Relaxed structures from a DFT study of CH2OH adsorbed on Rh(111) precovered with 7.0 Cl per nm²

They can include metastable forms and reference structures, such as a clean host or a free molecule. Learned potentials proposed many of the starting structures, and made any amorphous part.

A slab (CCl7H3ORh64), relaxed in rev-vdW-DF2 with the first 32 atoms held:
76
Lattice="10.7803 0 0 -5.3901 9.336 0 0 0 22.5" pbc="T T F"
Rh 0 1.556 6
Rh 2.695 1.556 6
Rh 5.39 1.556 6
Rh 8.085 1.556 6
Rh -1.347 3.89 6
Rh 1.347 3.89 6
Rh 4.043 3.89 6
Rh 6.738 3.89 6
Rh -2.695 6.224 6
Rh 0 6.224 6
Rh 2.695 6.224 6
Rh 5.39 6.224 6
Rh -4.043 8.558 6
Rh -1.348 8.558 6
Rh 1.348 8.558 6
Rh 4.043 8.558 6
Rh 1.347 0.778 8.2
Rh 4.043 0.778 8.2
Rh 6.738 0.778 8.2
Rh 9.433 0.778 8.2
Rh 0 3.112 8.2
Rh 2.695 3.112 8.2
Rh 5.39 3.112 8.2
Rh 8.085 3.112 8.2
Rh -1.347 5.446 8.2
Rh 1.347 5.446 8.2
Rh 4.043 5.446 8.2
Rh 6.738 5.446 8.2
Rh -2.695 7.78 8.2
Rh 0 7.78 8.2
Rh 2.695 7.78 8.2
Rh 5.39 7.78 8.2
Rh 5.392 0.003 10.369
Rh 8.086 0.017 10.365
Rh -1.338 2.335 10.367
Rh 1.359 2.337 10.408
Rh 4.038 2.349 10.37
Rh 6.72 2.34 10.374
Rh -0.006 4.664 10.386
Rh 2.707 4.672 10.373
Rh 5.396 4.673 10.39
Rh 8.075 4.672 10.358
Rh -1.331 7.01 10.385
Rh 1.342 6.998 10.383
Rh 4.041 7 10.396
Rh 6.737 6.993 10.371
Rh -2.71 9.33 10.376
Rh 5.387 9.331 10.394
Rh 2.684 1.574 12.545
Rh 5.394 1.567 12.527
Rh 8.078 1.564 12.515
Rh -1.339 3.883 12.517
Rh 1.362 3.867 12.545
Rh 6.712 3.927 12.54
Rh -2.689 6.237 12.524
Rh 2.723 6.212 12.526
Rh -4.063 8.547 12.544
Rh -1.336 8.55 12.527
Rh 1.363 8.581 12.546
Rh 4.014 8.587 12.547
Rh 0.029 1.564 12.585
Rh 4.077 3.922 12.586
Rh -0.03 6.252 12.596
Rh 5.408 6.28 12.643
Cl 4.051 0.746 14.386
Cl 8.058 3.14 14.386
Cl 1.512 5.339 14.422
Cl 2.658 8.705 14.547
Cl -1.634 6.449 14.601
C 5.711 6.891 14.621
O -4.313 8.109 14.639
Cl 0.231 1.609 14.904
Cl 4.451 3.944 14.855
H -4.836 8.906 14.954
H 6.323 6.097 15.063
H 4.739 7.013 15.115

A slab (CCl7H3ORh64), relaxed in rev-vdW-DF2 with the first 32 atoms held:
76
Lattice="10.7803 0 0 -5.3901 9.336 0 0 0 22.5" pbc="T T F"
Rh 0 1.556 6
Rh 2.695 1.556 6
Rh 5.39 1.556 6
Rh 8.085 1.556 6
Rh -1.347 3.89 6
Rh 1.347 3.89 6
Rh 4.043 3.89 6
Rh 6.738 3.89 6
Rh -2.695 6.224 6
Rh 0 6.224 6
Rh 2.695 6.224 6
Rh 5.39 6.224 6
Rh -4.043 8.558 6
Rh -1.348 8.558 6
Rh 1.348 8.558 6
Rh 4.043 8.558 6
Rh 1.347 0.778 8.2
Rh 4.043 0.778 8.2
Rh 6.738 0.778 8.2
Rh 9.433 0.778 8.2
Rh 0 3.112 8.2
Rh 2.695 3.112 8.2
Rh 5.39 3.112 8.2
Rh 8.085 3.112 8.2
Rh -1.347 5.446 8.2
Rh 1.347 5.446 8.2
Rh 4.043 5.446 8.2
Rh 6.738 5.446 8.2
Rh -2.695 7.78 8.2
Rh 0 7.78 8.2
Rh 2.695 7.78 8.2
Rh 5.39 7.78 8.2
Rh 2.696 0.014 10.371
Rh 8.075 0.022 10.395
Rh 1.34 2.334 10.368
Rh 6.725 2.33 10.38
Rh 9.423 2.343 10.389
Rh 4.047 2.352 10.395
Rh 0.009 4.661 10.366
Rh 2.701 4.684 10.39
Rh 5.384 4.661 10.366
Rh 8.082 4.67 10.384
Rh -1.346 7 10.362
Rh 1.346 6.998 10.383
Rh 4.034 7.014 10.385
Rh 6.733 6.988 10.369
Rh -0.01 9.329 10.402
Rh 5.388 9.328 10.363
Rh -0.008 1.53 12.539
Rh 2.681 1.562 12.537
Rh -1.32 3.9 12.536
Rh 1.355 3.86 12.538
Rh -2.72 6.203 12.517
Rh 0.003 6.191 12.545
Rh 5.408 6.205 12.54
Rh -4.056 8.546 12.513
Rh -1.34 8.561 12.544
Rh 1.326 8.554 12.547
Rh 4.065 8.576 12.541
Rh 5.372 1.526 12.57
Rh 8.065 1.599 12.567
Rh 4.091 3.906 12.552
Rh 6.776 3.862 12.614
Rh 2.663 6.256 12.566
Cl -2.76 7.732 14.407
Cl 10.254 0.295 14.536
Cl 2.139 2.748 14.519
Cl 4.536 5.314 14.537
C 7.134 3.41 14.609
Cl -0.628 4.989 14.553
Cl 1.934 7.492 14.559
O 7.793 2.14 14.687
Cl 5.082 0.963 14.837
H 7.08 1.487 14.95
H 7.799 4.177 15.019
H 6.16 3.363 15.108

A slab (CCl7H3ORh64), relaxed in rev-vdW-DF2 with the first 32 atoms held:
76
Lattice="10.7803 0 0 -5.3901 9.336 0 0 0 22.5" pbc="T T F"
Rh 0 1.556 6
Rh 2.695 1.556 6
Rh 5.39 1.556 6
Rh 8.085 1.556 6
Rh -1.347 3.89 6
Rh 1.347 3.89 6
Rh 4.043 3.89 6
Rh 6.738 3.89 6
Rh -2.695 6.224 6
Rh 0 6.224 6
Rh 2.695 6.224 6
Rh 5.39 6.224 6
Rh -4.043 8.558 6
Rh -1.348 8.558 6
Rh 1.348 8.558 6
Rh 4.043 8.558 6
Rh 1.347 0.778 8.2
Rh 4.043 0.778 8.2
Rh 6.738 0.778 8.2
Rh 9.433 0.778 8.2
Rh 0 3.112 8.2
Rh 2.695 3.112 8.2
Rh 5.39 3.112 8.2
Rh 8.085 3.112 8.2
Rh -1.347 5.446 8.2
Rh 1.347 5.446 8.2
Rh 4.043 5.446 8.2
Rh 6.738 5.446 8.2
Rh -2.695 7.78 8.2
Rh 0 7.78 8.2
Rh 2.695 7.78 8.2
Rh 5.39 7.78 8.2
Rh 5.39 0.01 10.388
Rh 8.093 0.014 10.356
Rh 10.778 -0.001 10.401
Rh -1.334 2.346 10.401
Rh 1.358 2.334 10.415
Rh 4.039 2.342 10.391
Rh 6.723 2.34 10.352
Rh -0.001 4.665 10.352
Rh 2.707 4.67 10.369
Rh 5.387 4.675 10.392
Rh 8.074 4.67 10.356
Rh -1.34 7.013 10.39
Rh 1.346 7.008 10.355
Rh 4.046 7.002 10.39
Rh 6.74 6.99 10.376
Rh -2.712 9.328 10.384
Rh 5.411 1.571 12.539
Rh 8.089 1.581 12.522
Rh -1.363 3.905 12.549
Rh 1.352 3.866 12.542
Rh 6.721 3.907 12.53
Rh -2.694 6.223 12.532
Rh 2.722 6.215 12.518
Rh 0.002 6.261 12.516
Rh 1.357 8.573 12.542
Rh 4.018 8.586 12.544
Rh 0.002 1.573 12.588
Rh 2.68 1.557 12.561
Rh 4.056 3.919 12.604
Rh 5.396 6.271 12.637
Rh -4.059 8.533 12.555
Rh -1.345 8.541 12.553
Cl 6.91 2.385 14.435
Cl 1.317 5.425 14.365
Cl 3.747 0.538 14.47
Cl -1.966 5.195 14.534
Cl 2.674 8.515 14.542
C 5.684 6.838 14.623
O -4.346 8.063 14.663
Cl 0.007 1.595 14.904
Cl 4.089 3.956 14.898
H -4.892 8.846 14.965
H 6.299 6.042 15.06
H 4.709 6.946 15.113

A slab (CCl7H3ORh64), relaxed in rev-vdW-DF2 with the first 32 atoms held:
76
Lattice="10.7803 0 0 -5.3901 9.336 0 0 0 22.5" pbc="T T F"
Rh 0 1.556 6
Rh 2.695 1.556 6
Rh 5.39 1.556 6
Rh 8.085 1.556 6
Rh -1.347 3.89 6
Rh 1.347 3.89 6
Rh 4.043 3.89 6
Rh 6.738 3.89 6
Rh -2.695 6.224 6
Rh 0 6.224 6
Rh 2.695 6.224 6
Rh 5.39 6.224 6
Rh -4.043 8.558 6
Rh -1.348 8.558 6
Rh 1.348 8.558 6
Rh 4.043 8.558 6
Rh 1.347 0.778 8.2
Rh 4.043 0.778 8.2
Rh 6.738 0.778 8.2
Rh 9.433 0.778 8.2
Rh 0 3.112 8.2
Rh 2.695 3.112 8.2
Rh 5.39 3.112 8.2
Rh 8.085 3.112 8.2
Rh -1.347 5.446 8.2
Rh 1.347 5.446 8.2
Rh 4.043 5.446 8.2
Rh 6.738 5.446 8.2
Rh -2.695 7.78 8.2
Rh 0 7.78 8.2
Rh 2.695 7.78 8.2
Rh 5.39 7.78 8.2
Rh -1.35 2.344 10.378
Rh 1.345 2.32 10.394
Rh 4.043 2.346 10.374
Rh 6.738 2.322 10.409
Rh -0.003 4.665 10.372
Rh 2.684 4.668 10.368
Rh 5.391 4.663 10.368
Rh 8.075 4.662 10.372
Rh -1.352 7.008 10.38
Rh 1.341 6.991 10.399
Rh 4.04 7.007 10.376
Rh 6.735 6.978 10.396
Rh -5.387 9.331 10.368
Rh -2.702 9.334 10.371
Rh 0.002 9.332 10.37
Rh 2.686 9.332 10.37
Rh 0.025 1.559 12.543
Rh 2.668 1.561 12.542
Rh 5.404 1.566 12.54
Rh 8.063 1.556 12.546
Rh -1.368 3.87 12.536
Rh 4.044 3.884 12.524
Rh -2.729 6.212 12.549
Rh 0.017 6.23 12.544
Rh 2.658 6.231 12.533
Rh 5.409 6.218 12.55
Rh -1.346 8.548 12.527
Rh 4.042 8.541 12.515
Rh 1.344 3.864 12.559
Rh -4.038 8.521 12.561
Rh 1.345 8.535 12.579
Rh 6.729 3.848 12.678
Cl 9.473 0.721 14.372
Cl 4.055 0.82 14.393
Cl -1.33 5.429 14.389
Cl 3.975 5.495 14.389
Cl 1.335 3.28 14.777
C 6.562 3.7 14.798
Cl -4.009 7.934 14.784
Cl 1.323 8.183 14.851
H 5.523 3.403 14.992
H 6.775 4.735 15.099
H 7.145 1.942 15.377
O 7.483 2.86 15.386

A slab (CCl7H3ORh64), relaxed in rev-vdW-DF2 with the first 32 atoms held:
76
Lattice="10.7803 0 0 -5.3901 9.336 0 0 0 22.5" pbc="T T F"
Rh 0 1.556 6
Rh 2.695 1.556 6
Rh 5.39 1.556 6
Rh 8.085 1.556 6
Rh -1.347 3.89 6
Rh 1.347 3.89 6
Rh 4.043 3.89 6
Rh 6.738 3.89 6
Rh -2.695 6.224 6
Rh 0 6.224 6
Rh 2.695 6.224 6
Rh 5.39 6.224 6
Rh -4.043 8.558 6
Rh -1.348 8.558 6
Rh 1.348 8.558 6
Rh 4.043 8.558 6
Rh 1.347 0.778 8.2
Rh 4.043 0.778 8.2
Rh 6.738 0.778 8.2
Rh 9.433 0.778 8.2
Rh 0 3.112 8.2
Rh 2.695 3.112 8.2
Rh 5.39 3.112 8.2
Rh 8.085 3.112 8.2
Rh -1.347 5.446 8.2
Rh 1.347 5.446 8.2
Rh 4.043 5.446 8.2
Rh 6.738 5.446 8.2
Rh -2.695 7.78 8.2
Rh 0 7.78 8.2
Rh 2.695 7.78 8.2
Rh 5.39 7.78 8.2
Rh 2.675 0.005 10.384
Rh 10.773 0.009 10.367
Rh 1.346 2.337 10.377
Rh 4.045 2.329 10.379
Rh 6.727 2.345 10.362
Rh 9.413 2.336 10.366
Rh -2.688 4.669 10.403
Rh 0.001 4.677 10.409
Rh 2.684 4.673 10.359
Rh 5.382 4.678 10.403
Rh -4.034 6.995 10.368
Rh -1.328 7 10.409
Rh 1.325 7.01 10.377
Rh 4.03 6.995 10.359
Rh -0.006 9.328 10.356
Rh 2.694 9.323 10.367
Rh 5.384 1.57 12.513
Rh 8.076 1.556 12.519
Rh 1.349 3.909 12.523
Rh 4.046 3.909 12.541
Rh -2.679 6.219 12.533
Rh 2.663 6.236 12.52
Rh 5.364 6.207 12.534
Rh 1.32 8.535 12.518
Rh -4.059 8.575 12.526
Rh -1.382 8.575 12.547
Rh 4.026 8.561 12.512
Rh 2.681 1.525 12.571
Rh -0.035 1.565 12.55
Rh -1.358 3.868 12.553
Rh 6.703 3.91 12.583
Rh -0.073 6.239 12.959
Cl 6.708 0.778 14.392
Cl 5.286 7.777 14.404
Cl 2.727 3.417 14.458
Cl 3.219 0.09 14.595
Cl -0.769 2.639 14.554
O -2.495 6.281 14.652
Cl 1.802 6.583 14.652
C -1.089 6.21 14.803
Cl 6.484 4.026 14.916
H -2.97 5.428 14.929
H -0.784 5.289 15.317
H -0.752 7.126 15.3
